Relaxed structures from a DFT study of NH3 adsorbed on bare wurtzite ZnO(10-10)

They can include metastable forms and reference structures, such as a clean host or a free molecule. Learned potentials proposed many of the starting structures, and made any amorphous part.

A slab (H3NO64Zn64), relaxed in r2SCAN+rVV10 with the first 64 atoms held:
132
Lattice="12.9027 0 0 0 10.3924 0 0 0 26" pbc="T T F"
O 1.611 1.972 5
O 4.837 1.972 5
O 8.062 1.972 5
O 11.288 1.972 5
O 1.611 7.168 5
O 4.837 7.168 5
O 8.062 7.168 5
O 11.288 7.168 5
Zn 1.607 0.163 5.344
Zn 4.833 0.163 5.344
Zn 8.059 0.163 5.344
Zn 11.284 0.163 5.344
Zn 1.607 5.359 5.344
Zn 4.833 5.359 5.344
Zn 8.059 5.359 5.344
Zn 11.284 5.359 5.344
Zn 3.224 2.578 5.815
Zn 6.45 2.578 5.815
Zn 9.675 2.578 5.815
Zn 12.901 2.578 5.815
Zn 3.224 7.774 5.815
Zn 6.45 7.774 5.815
Zn 9.675 7.774 5.815
Zn 12.901 7.774 5.815
O 3.22 4.541 5.964
O 6.446 4.541 5.964
O 9.671 4.541 5.964
O 12.897 4.541 5.964
O 3.22 9.737 5.964
O 6.446 9.737 5.964
O 9.671 9.737 5.964
O 12.897 9.737 5.964
O 0.003 1.941 7.765
O 3.228 1.941 7.765
O 6.454 1.941 7.765
O 9.68 1.941 7.765
O 0.003 7.137 7.765
O 3.228 7.137 7.765
O 6.454 7.137 7.765
O 9.68 7.137 7.765
Zn -0.001 5.179 7.878
Zn 3.225 5.179 7.878
Zn 6.45 5.179 7.878
Zn 9.676 5.179 7.878
Zn -0.001 10.376 7.878
Zn 3.225 10.376 7.878
Zn 6.45 10.376 7.878
Zn 9.676 10.376 7.878
Zn 1.616 2.556 8.675
Zn 4.841 2.556 8.675
Zn 8.067 2.556 8.675
Zn 11.293 2.556 8.675
Zn 1.616 7.752 8.675
Zn 4.841 7.752 8.675
Zn 8.067 7.752 8.675
Zn 11.293 7.752 8.675
O 1.612 4.53 8.758
O 4.838 4.53 8.758
O 8.064 4.53 8.758
O 11.289 4.53 8.758
O 1.612 9.726 8.758
O 4.838 9.726 8.758
O 8.064 9.726 8.758
O 11.289 9.726 8.758
O 1.595 1.941 10.567
O 4.84 1.931 10.558
O 8.086 1.941 10.567
O 11.291 1.928 10.551
Zn 1.616 5.149 10.64
Zn 8.063 5.149 10.64
Zn 4.839 5.155 10.642
Zn 11.29 5.151 10.639
O 1.619 7.127 10.557
O 4.84 7.131 10.561
O 8.062 7.126 10.557
O 11.291 7.128 10.556
Zn 4.839 10.35 10.645
Zn 1.61 10.362 10.638
Zn 8.069 10.362 10.638
Zn 11.29 10.355 10.632
Zn 3.22 2.579 11.429
Zn 6.461 2.579 11.43
Zn 0.004 7.762 11.435
Zn 3.226 7.782 11.436
Zn 6.454 7.782 11.436
Zn 9.676 7.763 11.435
Zn 9.711 2.586 11.482
Zn 12.872 2.587 11.481
O 0.003 4.547 11.545
O 9.676 4.547 11.545
O 9.682 9.724 11.548
O 12.899 9.724 11.547
O 3.229 4.538 11.554
O 6.45 4.538 11.554
O 3.221 9.74 11.557
O 6.458 9.74 11.557
O 3.229 1.946 13.347
O 6.452 1.946 13.347
O 9.706 1.956 13.368
O 12.878 1.956 13.367
O 0.003 7.128 13.35
O 3.224 7.147 13.353
O 6.456 7.147 13.352
O 9.678 7.128 13.35
Zn 0.002 0.001 13.455
Zn 9.678 0.001 13.456
Zn 9.698 5.144 13.495
Zn 12.884 5.144 13.494
Zn 3.222 5.18 13.5
Zn 6.458 5.18 13.499
Zn 3.219 10.377 13.506
Zn 6.46 10.377 13.506
Zn 1.6 2.766 13.93
Zn 8.081 2.766 13.931
Zn 4.84 2.776 13.95
Zn 11.291 7.937 13.956
Zn 1.607 7.965 13.959
Zn 4.84 7.965 13.96
Zn 8.073 7.964 13.959
O 1.613 4.569 14.318
O 4.84 4.582 14.318
O 8.067 4.57 14.318
O 11.291 4.552 14.323
O 1.595 9.773 14.325
O 4.84 9.773 14.32
O 8.085 9.773 14.325
O 11.291 9.752 14.331
Zn 11.293 2.676 14.358
H 11.297 0.561 15.671
N 11.303 1.528 16.05
H 10.494 1.647 16.649
H 12.126 1.642 16.631
